Relaxed crystal structures

Zn4Se3S (I-42m), relaxed in r2SCAN+rVV10:
{"group": "I-42m", "cell": {"a": 5.574, "c": 11.143}, "sites": [["S", "2a", 0, 0, 0], ["Se", "2b", 0, 0, 0.5], ["Se", "4d", 0, 0.5, 0.25], ["Zn", "8i", 0.2416, 0.2416, 0.1217]]}

Zn3Al2Se6 (C2), relaxed in r2SCAN+rVV10:
{"group": "C2", "cell": {"a": 5.545, "b": 16.448, "c": 5.608, "beta": 90.04}, "sites": [["Al", "2b", 0, 0.5, 0.5], ["Al", "2b", 0, 0.166, 0.5], ["Zn", "2a", 0, 0.6633, 0], ["Zn", "2a", 0, 0.3441, 0], ["Zn", "2b", 0, 0.844, 0.5], ["Se", "4c", 0.2362, 0.0803, 0.2475], ["Se", "4c", 0.7531, 0.2522, 0.2503], ["Se", "4c", 0.2611, 0.4282, 0.2378]]}
